Relaxed structures: I-42d CuBSe2(110) on P-3m1 Ge2Sb2Te5(0001)

3 cells of CuBSe2(110) on 7 of Ge2Sb2Te5(0001), with [1-10] along [1-100]; the film is strained by +2.7% and −1.5% in the plane and −0.7% along its normal. The learned potential PET-MAD placed the film on the substrate, for up to three pairs of terminations. DFT then relaxed up to 6 Å on each side of the interface, with the rest of the substrate held and the rest of the film rigid, and the same atoms of each slab alone.

The interface (30 B, 30 Cu, 28 Ge, 28 Sb, 60 Se and 70 Te atoms), relaxed in r2SCAN+rVV10:
246
Lattice="0 7.3495 0 -14.8514 -3.6748 0 0 0 67.2" pbc="T T F"
Te -12.727 -2.448 7.603
Te -14.848 1.227 7.603
Te -10.605 1.227 7.603
Te -6.362 1.227 7.603
Te -2.118 1.227 7.603
Te -8.483 4.902 7.603
Te -4.24 4.902 7.603
Sb -14.846 -3.671 9.309
Sb -12.724 0.004 9.309
Sb -8.481 0.004 9.309
Sb -4.238 0.004 9.309
Sb -10.603 3.679 9.309
Sb -6.359 3.679 9.309
Sb -2.116 3.679 9.309
Te -14.849 -1.223 11.325
Te -10.606 -1.223 11.325
Te -6.363 -1.223 11.325
Te -12.728 2.452 11.325
Te -8.484 2.452 11.325
Te -4.241 2.452 11.325
Te -2.12 6.127 11.325
Ge -12.73 -2.45 12.985
Ge -10.608 1.225 12.985
Ge -6.365 1.225 12.985
Ge -2.122 1.225 12.985
Ge -8.486 4.9 12.985
Ge -4.243 4.9 12.985
Ge 0 4.9 12.985
Te -12.73 0 14.703
Te -8.486 0 14.703
Te -4.243 0 14.703
Te 0 0 14.703
Te -10.608 3.675 14.703
Te -6.365 3.675 14.703
Te -2.122 3.675 14.703
Ge -10.608 -1.225 16.422
Ge -6.365 -1.225 16.422
Ge -12.73 2.45 16.422
Ge -8.486 2.45 16.422
Ge -4.243 2.45 16.422
Ge 0 2.45 16.422
Ge -2.122 6.125 16.422
Te -12.73 -2.45 18.081
Te -10.608 1.225 18.081
Te -6.365 1.225 18.081
Te -2.122 1.225 18.081
Te -8.486 4.9 18.081
Te -4.243 4.9 18.081
Te 0 4.9 18.081
Sb -12.73 0 20.111
Sb -8.486 0 20.111
Sb -4.243 0 20.111
Sb 0 0 20.111
Sb -10.608 3.675 20.111
Sb -6.365 3.675 20.111
Sb -2.122 3.675 20.111
Te -10.608 -1.225 21.813
Te -6.365 -1.225 21.813
Te -12.73 2.45 21.813
Te -8.486 2.45 21.813
Te -4.243 2.45 21.813
Te 0 2.45 21.813
Te -2.122 6.125 21.813
Te -12.73 -2.45 24.924
Te -10.608 1.225 24.924
Te -6.365 1.225 24.924
Te -2.122 1.225 24.924
Te -8.486 4.9 24.924
Te -4.243 4.9 24.924
Te 0 4.9 24.924
Sb -12.73 0 26.626
Sb -8.486 0 26.626
Sb -4.243 0 26.626
Sb 0 0 26.626
Sb -10.608 3.675 26.626
Sb -6.365 3.675 26.626
Sb -2.122 3.675 26.626
Te -10.608 -1.225 28.656
Te -6.365 -1.225 28.656
Te -12.73 2.45 28.656
Te -8.486 2.45 28.656
Te -4.243 2.45 28.656
Te 0 2.45 28.656
Te -2.122 6.125 28.656
Ge -12.73 -2.45 30.315
Ge -10.608 1.225 30.315
Ge -6.365 1.225 30.315
Ge -2.122 1.225 30.315
Ge -8.486 4.9 30.315
Ge -4.243 4.9 30.315
Ge 0 4.9 30.315
Te -12.73 0 32.034
Te -8.486 0 32.034
Te -4.243 0 32.034
Te 0 0 32.034
Te -10.608 3.675 32.034
Te -6.365 3.675 32.034
Te -2.122 3.675 32.034
Ge -10.608 -1.225 33.752
Ge -6.365 -1.225 33.752
Ge -12.73 2.45 33.752
Ge -8.486 2.45 33.752
Ge -4.243 2.45 33.752
Ge 0 2.45 33.752
Ge -2.122 6.125 33.752
Te -12.732 -2.439 35.42
Te -10.61 1.233 35.41
Te -6.37 1.24 35.425
Te -2.121 1.241 35.379
Te -8.486 4.909 35.415
Te -4.245 4.906 35.438
Te -0.002 4.905 35.451
Sb -8.489 0.014 37.422
Sb -4.24 0.028 37.406
Sb 0 0.022 37.405
Sb -10.606 3.687 37.421
Sb -12.73 0.011 37.457
Sb -6.357 3.673 37.461
Sb -2.126 3.671 37.458
Te -6.328 -1.151 39.084
Te -12.766 2.506 39.09
Te -2.128 6.106 39.105
Te -14.826 -1.186 39.167
Te -10.572 -1.248 39.166
Te -8.515 2.445 39.151
Te -4.272 2.462 39.187
Se -11.881 0.703 41.99
Se -1.988 0.775 41.992
Se -6.951 4.347 41.976
Se -7.218 0.245 42.592
Se -12.156 3.95 42.612
Se -2.241 3.99 42.603
Cu -11.049 -1.315 42.767
Cu -6.117 2.336 42.771
Cu -1.209 6.11 42.816
B -6.267 -1.54 43.039
B -1.248 2.232 43.015
B -11.205 2.166 43.055
Se -14.417 -1.318 44.125
Cu -3.082 0.645 44.093
Cu -12.932 0.719 44.097
Se -9.477 2.327 44.117
Cu -7.985 4.361 44.089
Se -4.552 5.984 44.112
B -13.277 -3.061 44.316
B -8.327 0.595 44.307
B -3.382 4.269 44.31
Se -9.491 -1.132 44.502
Se -4.542 2.536 44.492
Se -14.448 2.563 44.499
Se -12.001 -2.943 45.996
Se -7.05 0.726 45.991
Se -2.103 4.402 45.993
Cu -10.734 2.424 46.146
Cu -0.843 2.416 46.148
B -10.739 -1.297 46.16
Cu -5.791 -1.258 46.151
B -5.787 2.373 46.157
B -0.84 6.053 46.161
Se -11.964 0.397 46.302
Se -2.074 0.391 46.293
Se -7.018 4.064 46.302
Se -9.505 -1.438 47.834
Se -14.455 2.237 47.834
Se -4.554 2.237 47.834
Cu -13.204 -3.116 48.002
B -13.216 0.562 48.002
Cu -8.254 0.559 48.002
B -3.315 0.562 48.002
B -8.265 4.237 48.002
Cu -3.303 4.233 48.002
Se -14.45 -1.114 48.172
Se -4.55 -1.114 48.172
Se -9.5 2.56 48.172
Se -11.976 0.723 49.685
Se -2.075 0.723 49.685
Se -7.025 4.398 49.685
Cu -10.728 -1.276 49.857
B -5.79 -1.277 49.854
B -10.74 2.398 49.854
Cu -5.778 2.398 49.857
B -0.84 2.398 49.854
Cu -0.827 6.073 49.857
Se -7.027 0.4 50.023
Se -11.978 4.075 50.023
Se -2.077 4.075 50.023
Se -14.455 -1.438 51.538
Se -9.505 2.237 51.538
Se -4.554 5.912 51.538
B -13.216 -3.113 51.706
Cu -13.204 0.559 51.707
B -8.265 0.562 51.706
Cu -3.303 0.559 51.707
Cu -8.254 4.234 51.707
B -3.315 4.237 51.706
Se -9.5 -1.114 51.876
Se -14.45 2.561 51.876
Se -4.55 2.561 51.876
Se -11.976 -2.952 53.389
Se -7.025 0.723 53.389
Se -2.075 4.398 53.389
B -10.74 -1.277 53.559
Cu -5.778 -1.276 53.562
Cu -10.728 2.398 53.562
B -5.79 2.398 53.559
Cu -0.827 2.398 53.562
B -0.84 6.072 53.559
Se -11.978 0.4 53.727
Se -2.077 0.4 53.727
Se -7.027 4.075 53.727
Se -9.487 -1.437 55.263
Se -14.438 2.238 55.263
Se -4.537 2.238 55.263
Cu -13.213 -3.084 55.4
B -13.211 0.546 55.398
B -3.31 0.546 55.398
Cu -8.262 0.591 55.4
B -8.26 4.221 55.398
Cu -3.312 4.266 55.4
Se -14.484 -1.098 55.569
Se -4.583 -1.098 55.569
Se -9.534 2.577 55.569
Se -11.957 0.702 57.057
Se -2.056 0.702 57.057
Se -7.007 4.376 57.057
B -5.863 -1.236 57.256
B -10.813 2.438 57.256
B -0.913 2.438 57.256
Se -7.032 0.498 57.445
Se -11.983 4.173 57.445
Se -2.082 4.173 57.445
Cu -10.476 -1.19 57.468
Cu -5.525 2.485 57.468
Cu -0.574 6.159 57.468
B -13.635 -3.28 58.61
B -8.685 0.395 58.61
B -3.734 4.07 58.61
Cu -13.607 0.615 58.681
Cu -3.706 0.615 58.681
Cu -8.656 4.29 58.681
Se -14.629 -1.508 58.959
Se -9.678 2.167 58.959
Se -4.728 5.842 58.959
Se -9.409 -1.08 59.611
Se -14.36 2.594 59.611
Se -4.459 2.594 59.611

The strained slab of I-42d CuBSe2(110) alone (30 B, 30 Cu and 60 Se atoms), relaxed in r2SCAN+rVV10:
120
Lattice="0 7.3495 0 -14.8514 -3.6748 0 0 0 30.72" pbc="T T F"
Se -11.879 0.746 6.504
Se -1.978 0.746 6.504
Se -6.928 4.421 6.503
Se -7.207 0.302 7.189
Se -12.157 3.976 7.191
Se -2.257 3.977 7.189
Cu -11.13 -1.236 7.435
Cu -6.178 2.438 7.434
Cu -1.229 6.113 7.435
B -6.236 -1.484 7.584
B -11.186 2.19 7.584
B -1.286 2.191 7.584
Cu -12.934 0.671 8.631
Cu -3.033 0.671 8.631
Cu -7.982 4.346 8.631
Se -14.446 -1.343 8.702
Se -9.495 2.331 8.702
Se -4.545 6.006 8.702
B -13.283 -3.071 8.897
B -8.332 0.603 8.896
B -3.381 4.277 8.896
Se -9.487 -1.134 9.082
Se -14.437 2.541 9.082
Se -4.536 2.541 9.082
Se -12.005 -2.948 10.579
Se -7.055 0.727 10.579
Se -2.104 4.402 10.579
B -10.737 -1.302 10.743
Cu -5.799 -1.261 10.738
Cu -10.749 2.414 10.738
B -5.786 2.372 10.743
Cu -0.849 2.414 10.738
B -0.836 6.048 10.743
Se -11.975 0.386 10.871
Se -2.074 0.386 10.871
Se -7.024 4.061 10.871
Se -9.507 -1.444 12.417
Se -14.457 2.231 12.417
Se -4.556 2.231 12.417
Cu -13.206 -3.123 12.585
B -13.218 0.556 12.585
Cu -8.255 0.552 12.585
B -3.317 0.555 12.585
B -8.267 4.23 12.585
Cu -3.305 4.227 12.585
Se -14.452 -1.121 12.755
Se -4.551 -1.121 12.755
Se -9.502 2.554 12.755
Se -11.978 0.717 14.268
Se -2.077 0.717 14.268
Se -7.027 4.391 14.268
Cu -10.73 -1.283 14.44
B -5.792 -1.284 14.437
B -10.742 2.391 14.437
Cu -5.779 2.392 14.44
B -0.841 2.391 14.437
Cu -0.829 6.067 14.44
Se -7.029 0.393 14.606
Se -11.979 4.068 14.606
Se -2.079 4.068 14.606
Se -14.457 -1.444 16.121
Se -9.507 2.231 16.121
Se -4.556 5.905 16.121
B -13.218 -3.119 16.289
Cu -13.206 0.552 16.29
B -8.267 0.555 16.289
Cu -3.305 0.552 16.29
Cu -8.255 4.227 16.29
B -3.317 4.23 16.289
Se -9.502 -1.121 16.459
Se -14.452 2.554 16.459
Se -4.551 2.554 16.459
Se -11.978 -2.958 17.972
Se -7.027 0.717 17.972
Se -2.077 4.391 17.972
B -10.742 -1.284 18.142
Cu -5.779 -1.283 18.145
Cu -10.73 2.392 18.145
B -5.792 2.391 18.142
Cu -0.829 2.392 18.145
B -0.841 6.066 18.142
Se -11.979 0.393 18.31
Se -2.079 0.393 18.31
Se -7.029 4.068 18.31
Se -9.489 -1.444 19.846
Se -14.44 2.231 19.846
Se -4.539 2.231 19.846
Cu -13.215 -3.091 19.983
B -13.212 0.54 19.981
B -3.312 0.54 19.981
Cu -8.264 0.584 19.983
B -8.262 4.215 19.981
Cu -3.314 4.259 19.983
Se -14.486 -1.104 20.152
Se -4.585 -1.104 20.152
Se -9.535 2.571 20.152
Se -11.959 0.695 21.64
Se -2.058 0.695 21.64
Se -7.009 4.37 21.64
B -5.865 -1.243 21.84
B -10.815 2.432 21.84
B -0.914 2.432 21.84
Se -7.034 0.492 22.028
Se -11.985 4.167 22.028
Se -2.084 4.167 22.028
Cu -10.477 -1.197 22.051
Cu -5.527 2.478 22.051
Cu -0.576 6.153 22.051
B -13.637 -3.286 23.193
B -8.687 0.389 23.193
B -3.736 4.064 23.193
Cu -13.609 0.609 23.264
Cu -3.708 0.609 23.264
Cu -8.658 4.283 23.264
Se -14.631 -1.514 23.542
Se -9.68 2.161 23.542
Se -4.73 5.835 23.542
Se -9.411 -1.087 24.194
Se -14.362 2.588 24.194
Se -4.461 2.588 24.194
